Relaxed structures from a DFT study of an O vacancy in amorphous InGaZnO4 of low density (5.24 g/cm³)

They can include metastable forms and reference structures, such as a clean host or a free molecule. Learned potentials proposed many of the starting structures, and made any amorphous part.

A periodic cell (Ga24In24O95Zn24, charge +2), relaxed in HSE06:
167
Lattice="13.4899 0 0 0 13.4899 0 0 0 13.4899" pbc="T T T"
O 11.676 0.258 0.032
In 4.848 2.837 0.05
O 11.698 8.418 0.054
O 10.048 11.255 0.339
O 5.555 0.773 0.368
In 7.538 1.672 0.631
Zn 8.107 12.107 0.568
O 2.945 2.177 0.725
O 9.165 2.955 0.73
O 7.01 10.533 0.728
Ga 7.472 7.397 0.864
O 7.665 5.589 0.965
O 0.57 9.234 1.368
In 3.908 0.224 1.527
O 8.681 0.182 1.46
O 0.564 4.041 1.596
Zn 0.687 6.064 1.645
O 2.58 6.613 1.594
O 6.142 2.915 1.748
O 10.77 4.912 1.682
Zn 10.575 0.458 1.849
Ga 12.436 8.501 1.769
Zn 2.368 8.667 1.798
O 3.413 10.338 1.797
Ga 10.396 10.983 2.192
Ga 9.821 3.502 2.343
Ga 7.198 9.998 2.443
In 1.71 2.629 2.486
O 7.213 8.088 2.527
In 6.847 4.576 2.634
O 12.794 6.931 2.656
O 11.289 9.489 2.784
O 10.846 2.077 2.907
O 11.214 12.414 2.942
O 2.725 0.918 3.036
O 8.855 10.389 3.013
Ga 11.359 5.878 3.136
O 4.643 12.717 3.313
In 3.474 5.829 3.376
O 5.554 5.954 3.408
Ga 4.2 10.901 3.358
O 5.743 9.893 3.545
O 8.557 4 3.57
O 3.702 7.891 3.619
Ga 5.624 7.928 3.642
O 2.794 3.944 3.667
O 0.307 1.807 3.828
Zn 9.692 8.713 3.789
Ga 12.188 2.611 3.975
O 12.117 4.472 4.15
O 10.159 6.881 4.117
Ga 3.8 0.484 4.444
Zn 12.017 11.911 4.566
O 3.129 10.534 4.777
Zn 3.095 8.725 5.253
O 4.407 1.998 5.351
Ga 3.245 3.425 5.407
Zn 8.587 3.79 5.45
O 5.828 7.79 5.478
O 0.121 12.458 5.53
O 8.825 9.098 5.609
In 0.649 0.999 5.772
O 3.67 5.223 5.793
O 12.091 2.306 5.863
Zn 2.052 11.673 5.864
O 2.833 13.449 5.93
Zn 9.738 6.75 6.047
O 6.683 4.107 6.133
O 11.467 10.83 6.102
In 12.221 4.429 6.211
In 5.68 5.853 6.315
O 1.767 2.858 6.397
O 10.147 4.824 6.393
Ga 7.273 8.501 6.417
O 8.83 2.287 6.595
O 2.338 7.778 6.648
Ga 10.259 9.608 6.715
Zn 2.028 5.835 6.866
Zn 10.579 1.7 7.014
O 7.803 6.778 6.975
Zn 4.168 0.943 7.116
O 0.106 5.585 7.057
Zn 13.125 11.173 7.128
O 10.834 7.932 7.181
O 1.479 10.597 7.35
O 6.037 0.757 7.579
In 7.046 2.636 7.602
O 6.567 9.503 7.758
O 0.57 0.86 7.864
Ga 1.727 8.91 7.948
Ga 1.591 2.349 8.235
Ga 9.938 4.473 8.227
O 10.843 0.265 8.295
O 9.661 10.303 8.341
O 5.345 6.612 8.428
Zn 12.911 6.709 8.488
O 3.313 1.817 8.639
Zn 10.531 11.934 8.551
O 11.028 3.039 8.651
O 8.2 4.362 8.733
O 2.629 5.45 8.686
O 0.101 8.512 8.69
O 11.101 5.741 8.88
Zn 5.095 9.031 8.918
Zn 12.779 0.12 9.05
In 7.327 6.286 9.031
O 12.496 11.551 8.982
Ga 6.773 0.095 9.112
Zn 10.448 7.626 9.053
Ga 3.752 6.68 9.342
O 3.187 8.547 9.258
O 5.874 3.141 9.411
In 7.92 9.763 9.39
O 8.092 1.393 9.486
O 0.728 3.353 9.455
O 7.56 11.992 9.506
Zn 12.408 4.135 9.558
O 8.651 7.695 9.746
In 10.2 1.397 10.038
Ga 4.559 1.998 9.968
In 12.717 9.842 10.166
O 5.339 0.322 10.302
O 13.251 5.812 10.345
O 6.259 8.898 10.411
In 1.636 4.962 10.457
O 12.193 1.056 10.65
In 7.651 3.249 10.593
O 11.152 8.491 10.709
O 7.477 5.512 11.052
O 3.142 6.47 11.129
Ga 8.399 12.174 11.127
O 10.081 12.851 11.087
Zn 2.194 8.329 11.203
O 9.583 2.953 11.299
O 8.548 10.339 11.447
Zn 8.963 6.829 11.519
O 0.346 8.618 11.476
O 3.838 2.277 11.637
In 12.34 7.029 11.918
O 12.048 10.839 12.036
O 10.528 5.91 12.07
O 5.119 10.914 12.142
O 1.54 3.889 12.232
In 5.357 12.966 12.185
O 1.547 10.993 12.327
Ga 12.549 1.418 12.373
In 6.617 9.44 12.367
O 7.457 13.025 12.412
O 0.887 1.018 12.504
Ga 2.235 2.245 12.487
O 6.731 3.068 12.503
In 10.227 9.448 12.502
Zn 1.5 12.78 12.54
Ga 11.096 12.315 12.561
O 12.213 3.174 12.795
In 6.508 5.218 12.781
In 10.297 4.098 12.931
O 8.498 8.15 13.009
O 3.006 8.595 12.975
Zn 0.148 9.828 13.054
In 3.408 10.623 13.234
Ga 0.099 4.245 13.333
O 0.043 6.041 13.276
In 3.782 6.748 13.254
O 5.882 7.494 13.29
O 3.38 12.81 13.251
O 4.607 4.906 13.432

A periodic cell (Ga24In24O95Zn24, charge +2), relaxed in r2SCAN:
167
Lattice="13.4899 0 0 0 13.4899 0 0 0 13.4899" pbc="T T T"
O 11.628 8.353 0.127
O 5.575 0.765 0.341
O 10.076 11.269 0.33
In 7.51 1.662 0.578
Zn 8.122 12.109 0.605
O 9.208 2.902 0.69
O 7.028 10.533 0.712
O 2.971 2.081 0.8
Ga 7.474 7.364 0.876
O 7.711 5.556 0.982
O 0.595 9.163 1.36
O 8.69 0.197 1.47
In 3.883 0.261 1.526
O 6.115 2.962 1.624
O 2.585 6.574 1.586
O 0.555 4.04 1.697
O 10.768 4.872 1.742
Zn 0.686 6.056 1.707
Zn 10.586 0.454 1.808
Ga 12.443 8.48 1.803
Zn 2.407 8.623 1.838
O 3.422 10.298 1.798
Ga 10.428 10.987 2.187
Ga 9.789 3.432 2.363
Ga 7.205 9.991 2.43
In 1.78 2.571 2.455
O 7.213 8.077 2.533
In 6.785 4.559 2.638
O 12.785 6.908 2.709
O 11.33 9.511 2.819
O 10.882 2.053 2.881
O 11.251 12.434 2.907
O 8.874 10.384 2.992
O 2.618 0.754 3.104
Ga 11.369 5.844 3.234
Ga 4.201 10.908 3.349
O 4.699 12.704 3.293
In 3.445 5.799 3.408
O 8.505 3.931 3.538
O 5.543 5.964 3.464
O 5.748 9.894 3.537
O 3.667 7.887 3.606
Ga 5.6 7.943 3.632
O 2.86 3.873 3.686
Zn 9.701 8.734 3.788
O 0.355 1.859 3.852
Ga 12.22 2.623 3.951
O 10.123 6.899 4.099
O 12.064 4.444 4.277
Ga 3.793 0.416 4.441
Zn 12.05 11.943 4.535
O 3.133 10.519 4.778
O 4.451 1.938 5.34
Zn 3.075 8.717 5.261
Ga 3.293 3.375 5.436
Zn 8.585 3.844 5.411
O 5.778 7.856 5.482
O 0.139 12.46 5.541
O 8.815 9.141 5.616
In 0.642 1.008 5.781
O 12.07 2.134 5.816
O 3.637 5.206 5.817
Zn 2.039 11.636 5.885
O 6.651 4.143 6.017
Zn 9.755 6.822 6.039
O 11.474 10.847 6.036
O 2.921 13.357 5.979
O 10.092 4.895 6.293
In 5.655 5.896 6.284
In 12.155 4.19 6.414
Ga 7.25 8.545 6.406
O 1.829 2.84 6.49
O 8.801 2.335 6.569
O 2.281 7.721 6.604
Ga 10.255 9.687 6.717
Zn 1.925 5.777 6.821
Zn 10.502 1.599 6.923
Zn 4.369 0.759 7.044
O 7.765 6.821 6.985
O 0.022 5.495 7.111
Zn 13.064 11.187 7.122
O 10.847 7.994 7.163
O 1.395 10.529 7.326
In 6.983 2.713 7.519
O 6.232 0.726 7.551
O 6.537 9.535 7.763
O 0.617 0.854 7.891
Ga 1.649 8.835 7.918
Ga 9.828 4.508 8.079
O 10.873 0.241 8.262
Ga 1.824 2.181 8.278
O 11.044 3.14 8.36
O 5.279 6.604 8.416
O 9.725 10.282 8.412
Zn 12.77 6.61 8.498
O 3.526 1.574 8.562
O 8.118 4.406 8.668
O 2.463 5.465 8.669
O 0.072 8.392 8.745
O 10.824 5.858 8.896
Zn 5.063 8.973 8.892
Zn 10.495 11.956 8.9
Zn 12.807 0.085 9.019
Zn 10.42 7.83 9.034
O 12.514 11.546 9.011
Ga 6.965 0.137 9.116
In 7.286 6.371 9.056
O 3.146 8.531 9.222
Ga 3.667 6.639 9.306
O 5.926 3.134 9.372
In 7.896 9.791 9.391
O 7.744 12.024 9.479
O 8.249 1.446 9.611
O 8.65 7.75 9.784
In 10.351 1.582 9.869
Ga 4.691 1.914 9.927
O 1.45 2.932 9.907
In 12.769 9.832 10.184
O 5.528 0.288 10.296
Zn 11.291 4.708 10.405
In 1.466 5.007 10.446
O 13.029 5.727 10.389
O 6.24 8.815 10.382
O 12.225 1.09 10.601
In 7.745 3.324 10.556
O 11.171 8.505 10.753
O 10.21 12.695 10.982
O 9.917 3.338 11.077
O 7.528 5.527 11.063
O 3.066 6.466 11.093
Zn 2.249 8.367 11.155
Ga 8.471 12.168 11.168
O 3.846 2.128 11.547
Zn 8.986 6.851 11.52
O 0.406 8.637 11.525
O 8.52 10.32 11.472
Ga 2.039 2.337 11.603
O 10.606 5.881 11.995
In 12.422 7.12 12.017
O 12.134 10.795 12.098
O 5.16 10.887 12.083
In 5.416 12.945 12.19
Ga 12.579 1.432 12.339
O 1.696 3.996 12.3
O 1.584 11.055 12.324
O 0.931 1.075 12.356
O 6.771 3.024 12.412
In 6.612 9.386 12.356
O 7.547 13.057 12.429
In 10.22 9.449 12.532
Ga 11.175 12.286 12.544
Zn 1.619 12.866 12.529
O 12.297 3.198 12.808
In 6.542 5.142 12.802
O 3.039 8.589 12.937
O 8.525 8.107 13.021
In 10.417 4.183 13.144
Zn 0.248 9.894 13.098
In 3.751 6.704 13.212
In 3.454 10.611 13.231
O 3.454 12.763 13.245
O 4.602 4.872 13.334
O 0.046 6.006 13.332
O 5.891 7.463 13.301
In 4.703 2.79 13.446
Ga 0.245 4.198 13.4
O 11.688 0.275 13.476

A periodic cell (Ga24In24O95Zn24, charge +2), relaxed in HSE06:
167
Lattice="13.4899 0 0 0 13.4899 0 0 0 13.4899" pbc="T T T"
O 11.595 8.335 0.127
O 5.544 0.835 0.383
O 10.077 11.262 0.355
In 7.534 1.627 0.46
O 9.149 2.999 0.624
Zn 8.135 12.124 0.648
O 7.028 10.576 0.772
O 2.98 2.111 0.87
Ga 7.396 7.428 0.872
O 7.737 5.655 1.04
O 6.235 3.228 1.327
O 0.567 9.163 1.331
O 8.706 0.249 1.452
O 2.641 6.561 1.514
In 3.864 0.277 1.557
Zn 0.715 6.078 1.648
O 0.623 4.058 1.68
O 10.775 4.854 1.745
Zn 2.406 8.612 1.682
Zn 10.611 0.429 1.822
Ga 12.429 8.472 1.789
O 3.415 10.292 1.774
Ga 10.414 10.965 2.21
Ga 9.762 3.424 2.316
In 1.787 2.595 2.512
Ga 7.185 10 2.478
O 7.209 8.096 2.57
In 6.829 4.618 2.67
O 12.799 6.897 2.674
O 10.877 2.068 2.832
O 11.314 9.487 2.813
O 11.241 12.41 2.927
O 8.861 10.39 3.03
O 2.638 0.794 3.154
Ga 11.389 5.839 3.223
In 3.454 5.803 3.337
Ga 4.164 10.89 3.338
O 4.672 12.689 3.278
O 5.526 5.964 3.401
O 8.487 3.861 3.524
O 3.674 7.847 3.629
O 5.716 9.894 3.568
O 2.885 3.903 3.714
Ga 5.596 7.94 3.666
O 0.324 1.859 3.835
Zn 9.683 8.715 3.792
Ga 12.195 2.631 3.925
O 10.15 6.885 4.102
O 12.063 4.44 4.276
Ga 3.818 0.402 4.469
Zn 12.052 11.918 4.554
O 3.043 10.502 4.717
Zn 2.948 8.704 5.195
O 4.478 1.926 5.359
Zn 8.582 3.856 5.41
Ga 3.331 3.37 5.455
O 5.839 7.787 5.494
O 0.137 12.476 5.544
O 8.839 9.075 5.658
In 0.57 1.026 5.77
O 12.042 2.13 5.784
O 3.663 5.167 5.904
Zn 2.04 11.635 5.891
O 6.653 4.156 6.016
Zn 9.791 6.843 6.049
O 3.022 13.281 6.002
O 11.478 10.82 6.052
O 10.082 4.902 6.284
In 12.131 4.178 6.405
In 5.645 5.883 6.373
O 8.771 2.31 6.528
O 1.842 2.783 6.452
Ga 7.263 8.504 6.457
O 2.209 7.73 6.585
Zn 1.916 5.784 6.828
Ga 10.258 9.676 6.755
Zn 10.469 1.577 6.9
Zn 4.392 0.693 7.076
O -0.001 5.469 7.102
O 7.765 6.803 7.076
Zn 13.066 11.17 7.136
O 10.862 7.994 7.221
O 1.397 10.534 7.338
In 6.961 2.68 7.461
O 6.257 0.691 7.558
O 6.546 9.531 7.779
O 0.606 0.843 7.869
Ga 1.647 8.841 7.926
Ga 9.82 4.522 8.067
Ga 1.837 2.15 8.236
O 10.87 0.238 8.257
O 11.026 3.139 8.288
O 9.697 10.284 8.431
O 5.292 6.564 8.484
Zn 12.748 6.638 8.454
O 3.525 1.539 8.573
O 8.122 4.405 8.667
O 2.444 5.521 8.685
O 0.068 8.408 8.751
O 10.808 5.858 8.888
Zn 5.053 9.05 8.925
Zn 10.479 11.96 8.938
Zn 12.805 0.068 9.014
O 12.498 11.531 9.024
Ga 6.989 0.142 9.131
In 7.28 6.33 9.132
Zn 10.353 7.808 9.08
O 3.152 8.549 9.206
O 5.946 3.093 9.312
Ga 3.665 6.669 9.328
In 7.882 9.801 9.424
O 7.75 12.03 9.517
O 8.296 1.426 9.598
In 10.388 1.616 9.829
O 1.442 2.963 9.829
Ga 4.709 1.906 9.913
O 8.594 7.735 9.86
In 12.74 9.817 10.186
O 5.55 0.294 10.314
Zn 11.283 4.757 10.41
In 1.446 5.035 10.427
O 13.023 5.758 10.38
O 6.212 8.93 10.421
In 7.781 3.301 10.487
O 12.224 1.087 10.593
O 11.15 8.515 10.767
O 9.968 3.344 11.042
O 10.205 12.681 11.013
O 3.05 6.504 11.098
O 7.522 5.444 11.168
Zn 2.219 8.359 11.203
Ga 8.464 12.188 11.203
O 3.814 2.108 11.514
Ga 2.006 2.335 11.49
O 0.377 8.645 11.528
O 8.514 10.346 11.509
Zn 8.92 6.817 11.608
O 10.601 5.885 12.012
In 12.408 7.13 12.024
O 12.124 10.786 12.105
O 5.167 10.965 12.126
O 1.69 3.975 12.239
In 5.406 13.008 12.224
O 0.943 1.072 12.29
Ga 12.59 1.406 12.33
O 6.817 2.807 12.265
O 1.611 11.064 12.322
In 6.607 9.468 12.394
In 10.199 9.439 12.546
Zn 1.657 12.878 12.519
O 7.538 13.081 12.468
Ga 11.169 12.266 12.561
O 12.332 3.159 12.845
In 6.747 4.776 12.982
O 8.499 8.137 13.042
O 3.034 8.591 12.971
In 10.498 4.182 13.14
O 4.711 4.879 13.091
Zn 0.241 9.93 13.083
In 3.901 6.733 13.153
In 3.467 10.626 13.226
O 0.012 5.968 13.306
O 3.458 12.788 13.283
In 4.613 2.813 13.394
Ga 0.287 4.174 13.391
O 5.822 7.699 13.409
O 11.718 0.249 13.474

A periodic cell (Ga24In24O95Zn24, charge +2), relaxed in r2SCAN:
167
Lattice="13.4899 0 0 0 13.4899 0 0 0 13.4899" pbc="T T T"
O 11.74 8.321 0
In 4.839 2.811 0.077
O 5.926 7.761 0.1
O 10.124 11.207 0.344
O 5.569 0.765 0.543
O 9.245 2.949 0.504
In 7.614 1.636 0.63
Zn 8.235 12.163 0.587
O 7.178 10.591 0.73
O 2.951 2.137 0.779
Ga 7.566 7.446 0.934
O 7.971 5.692 1.137
O 0.609 9.106 1.358
In 3.784 0.149 1.526
O 8.864 0.218 1.467
O 6.403 3.301 1.503
O 10.895 4.865 1.498
Zn 0.795 6.143 1.482
O 2.673 6.547 1.5
O 0.647 4.1 1.717
Ga 12.436 8.424 1.727
Zn 10.792 0.432 1.84
O 3.311 10.428 1.781
Zn 2.456 8.627 1.865
Ga 10.036 3.355 2.105
Ga 10.416 10.942 2.217
Ga 7.337 10.074 2.45
O 11.284 2.119 2.64
O 12.852 6.844 2.585
O 7.652 8.184 2.638
In 1.839 2.719 2.672
O 11.151 9.312 2.681
In 7.081 4.755 2.876
O 5.556 6.234 2.865
O 11.341 12.34 2.906
O 2.464 0.747 3.004
Ga 11.431 5.744 2.982
O 8.9 10.577 3.195
In 3.538 5.834 3.328
O 5.753 9.871 3.334
Ga 4.171 10.87 3.337
O 4.557 12.692 3.314
O 8.741 3.522 3.358
O 3.625 7.995 3.507
Ga 5.596 7.989 3.506
O 3.323 3.796 3.639
Zn 9.531 8.557 3.636
O 0.484 2.233 4.2
Ga 12.19 2.684 4.154
O 10.403 6.814 4.227
O 11.868 4.509 4.326
Ga 3.595 0.402 4.412
Zn 11.921 11.879 4.619
O 7.416 5.319 4.907
O 3.282 10.471 4.868
Zn 8.776 3.811 5.197
O 4.39 1.761 5.324
Zn 3.317 8.606 5.327
O 5.689 7.942 5.385
O 11.813 1.487 5.522
Ga 3.78 3.54 5.546
O 3.691 5.575 5.504
O 0.076 12.24 5.531
O 8.748 8.747 5.607
In 0.449 0.801 5.714
Zn 8.805 6.542 5.667
Zn 2.083 11.56 5.841
In 11.724 6.039 5.904
O 2.616 13.419 5.924
O 11.37 10.732 6.147
In 5.703 5.899 6.241
O 5.448 3.868 6.517
O 9.932 5.087 6.476
Ga 7.051 8.593 6.465
Ga 10.255 9.342 6.589
O 8.785 2.6 6.725
O 2.272 3.519 6.693
Zn 2.005 5.634 6.718
O -0.001 5.837 6.841
O 2.475 7.772 6.75
Zn 10.538 1.523 6.882
Zn 4.117 0.817 7.071
O 10.989 7.726 7.147
Zn 13.145 11.032 7.125
O 7.432 6.873 7.166
O 1.524 10.644 7.416
O 6.02 0.649 7.541
In 6.719 2.652 7.586
O 0.479 1.141 7.752
O 6.476 9.618 7.834
Ga 9.53 3.982 7.875
Ga 1.842 8.955 7.975
Ga 1.745 2.477 8.136
O 10.762 0.145 8.228
O 9.723 10.027 8.28
Zn 10.577 11.748 8.309
O 10.952 3.044 8.523
Zn 0.032 6.674 8.562
O 5.153 6.662 8.577
O 3.275 1.558 8.665
O 7.944 4.375 8.684
O 0.166 8.595 8.679
O 2.051 5.858 8.751
Zn 12.775 0.148 8.905
O 12.508 11.575 8.94
Zn 10.484 7.936 8.983
Zn 5.089 8.91 9.029
Ga 6.805 0.015 9.069
In 7.127 6.322 9.259
O 8.082 1.359 9.397
Zn 12.528 3.676 9.37
Ga 3.52 6.708 9.369
O 3.165 8.637 9.405
In 7.933 9.711 9.415
O 5.758 3.029 9.488
O 0.891 3.302 9.524
O 7.715 11.959 9.459
O 8.739 7.586 9.717
In 10.155 1.285 9.986
Ga 4.51 1.806 9.996
O 12.954 5.615 10.141
In 12.837 9.872 10.189
O 5.395 0.176 10.29
O 12.23 1.23 10.469
In 7.595 3.193 10.546
O 6.357 8.7 10.461
In 1.463 4.992 10.658
O 11.21 8.532 10.657
O 9.602 2.953 11.108
Ga 8.455 12.172 11.136
O 10.148 12.853 11.138
O 7.481 5.412 11.238
O 3.049 6.405 11.184
Zn 2.249 8.35 11.288
O 8.601 10.33 11.425
Zn 8.914 6.793 11.546
O 0.368 8.494 11.475
O 3.877 2.025 11.709
In 12.335 6.965 11.839
O 10.539 5.893 11.915
O 12.158 10.803 12.052
O 5.234 10.927 12.134
Ga 12.606 1.356 12.248
O 1.626 10.843 12.216
O 1.563 3.752 12.322
In 5.412 13.013 12.259
O 0.92 0.871 12.361
O 6.769 2.758 12.432
In 6.686 9.432 12.421
Zn 1.531 12.636 12.395
O 7.532 13.059 12.429
Ga 2.257 2.1 12.515
In 10.267 9.404 12.495
Ga 11.17 12.255 12.585
In 10.405 4.046 12.701
O 12.285 3.084 12.789
O 8.558 8.145 12.988
O 3.13 8.55 12.998
O 0.121 5.909 13.104
Zn 0.231 9.725 13.059
In 6.898 4.764 13.158
O 4.829 4.867 13.171
In 3.508 10.577 13.211
O 3.391 12.772 13.182
In 4.022 6.718 13.262
O 11.793 0.219 13.461
Ga 0.14 4.12 13.462

A periodic cell (Ga24In24O95Zn24, charge +2), relaxed in HSE06:
167
Lattice="13.4899 0 0 0 13.4899 0 0 0 13.4899" pbc="T T T"
O 11.721 8.324 0.008
In 4.849 2.829 0.053
O 5.93 7.764 0.086
O 10.128 11.215 0.366
O 5.578 0.79 0.524
O 9.268 2.955 0.491
Zn 8.235 12.19 0.585
In 7.611 1.686 0.673
O 7.216 10.588 0.744
O 2.972 2.173 0.77
Ga 7.572 7.456 0.914
O 7.937 5.692 1.092
O 0.588 9.122 1.364
In 3.814 0.19 1.521
O 8.846 0.25 1.473
O 6.38 3.3 1.504
O 10.889 4.889 1.532
Zn 0.793 6.121 1.477
O 2.672 6.544 1.505
O 0.652 4.078 1.693
Ga 12.43 8.42 1.73
O 3.302 10.421 1.795
Zn 10.786 0.431 1.861
Zn 2.433 8.632 1.868
Ga 10.052 3.365 2.092
Ga 10.412 10.939 2.232
Ga 7.351 10.065 2.456
O 12.866 6.849 2.588
O 7.676 8.18 2.616
O 11.282 2.125 2.652
In 1.837 2.725 2.673
O 11.149 9.31 2.685
In 7.094 4.756 2.828
O 5.559 6.23 2.885
O 11.325 12.334 2.933
O 2.499 0.777 2.983
Ga 11.46 5.742 3.006
O 8.9 10.574 3.214
O 8.726 3.498 3.318
In 3.543 5.83 3.32
O 5.75 9.861 3.305
Ga 4.178 10.878 3.331
O 4.556 12.699 3.3
O 3.617 7.98 3.509
Ga 5.575 7.993 3.499
O 3.293 3.812 3.647
Zn 9.538 8.543 3.634
O 0.489 2.201 4.192
Ga 12.203 2.677 4.156
O 10.437 6.808 4.248
O 11.902 4.505 4.342
Ga 3.605 0.413 4.4
Zn 11.917 11.868 4.643
O 7.445 5.303 4.849
O 3.293 10.471 4.857
Zn 8.759 3.768 5.161
O 4.385 1.766 5.326
Zn 3.273 8.606 5.313
O 5.719 7.927 5.363
O 11.822 1.481 5.519
Ga 3.779 3.545 5.546
O 3.717 5.576 5.491
O 0.077 12.23 5.542
Zn 8.822 6.52 5.65
O 8.758 8.711 5.621
In 0.442 0.783 5.711
Zn 2.107 11.56 5.846
In 11.723 6.019 5.923
O 2.623 13.418 5.9
In 5.747 5.865 6.114
O 11.354 10.731 6.189
O 5.471 3.865 6.497
O 9.93 5.061 6.458
Ga 7.057 8.561 6.469
Ga 10.254 9.316 6.605
O 8.771 2.575 6.701
O 2.286 3.534 6.7
Zn 2.013 5.641 6.74
O 2.435 7.779 6.741
Zn 10.541 1.499 6.876
O 13.47 5.815 6.872
Zn 4.112 0.804 7.069
O 7.4 6.816 7.133
Zn 13.182 11.015 7.14
O 10.992 7.709 7.166
O 1.564 10.642 7.418
O 6.018 0.645 7.552
In 6.709 2.638 7.575
O 0.495 1.127 7.738
Ga 9.525 3.946 7.844
O 6.495 9.586 7.829
Ga 1.861 8.96 7.997
Ga 1.742 2.478 8.126
O 10.768 0.134 8.227
Zn 10.614 11.723 8.235
O 9.711 10.01 8.284
O 10.96 3.048 8.499
Zn 0.042 6.714 8.557
O 3.274 1.567 8.66
O 7.95 4.329 8.669
O 5.174 6.719 8.706
O 0.175 8.628 8.689
O 2.074 5.874 8.769
Zn 12.787 0.143 8.914
O 12.518 11.553 8.939
Zn 10.443 7.938 8.997
Ga 6.798 0.013 9.083
Zn 5.111 8.885 9.055
In 7.142 6.255 9.213
Zn 12.52 3.777 9.295
O 8.094 1.331 9.412
Ga 3.524 6.719 9.43
O 3.156 8.638 9.424
In 7.925 9.73 9.421
O 5.775 3 9.48
O 0.868 3.333 9.478
O 7.702 11.958 9.47
O 8.688 7.574 9.694
In 10.169 1.257 9.988
Ga 4.504 1.804 9.993
O 12.958 5.646 10.135
In 12.806 9.863 10.199
O 5.385 0.179 10.305
O 12.223 1.159 10.497
In 7.604 3.155 10.539
O 6.358 8.836 10.499
In 1.449 4.992 10.638
O 11.193 8.521 10.667
O 9.608 2.936 11.076
Ga 8.457 12.167 11.136
O 7.491 5.395 11.2
O 3.009 6.407 11.219
O 10.131 12.875 11.176
Zn 2.227 8.364 11.312
O 8.632 10.338 11.428
Zn 8.912 6.797 11.524
O 0.342 8.508 11.484
O 3.867 2.073 11.695
O 10.533 5.879 11.909
In 12.317 6.971 11.858
O 12.132 10.802 12.051
O 5.221 10.946 12.216
Ga 12.611 1.344 12.262
O 1.523 3.756 12.292
O 1.623 10.864 12.254
In 5.416 13.011 12.268
O 0.93 0.895 12.378
O 6.788 2.791 12.44
In 6.688 9.468 12.446
Zn 1.552 12.661 12.431
O 7.517 13.034 12.422
Ga 2.259 2.13 12.521
In 10.262 9.414 12.506
Ga 11.162 12.259 12.598
In 10.395 4.025 12.657
O 12.265 3.07 12.792
O 8.563 8.144 12.972
O 3.128 8.56 13.012
In 6.871 4.805 13.1
O 0.079 5.902 13.117
Zn 0.213 9.746 13.064
O 4.821 4.888 13.167
In 3.488 10.588 13.239
O 3.401 12.791 13.208
In 4.013 6.735 13.271
Ga 0.116 4.115 13.449
O 11.813 0.203 13.478
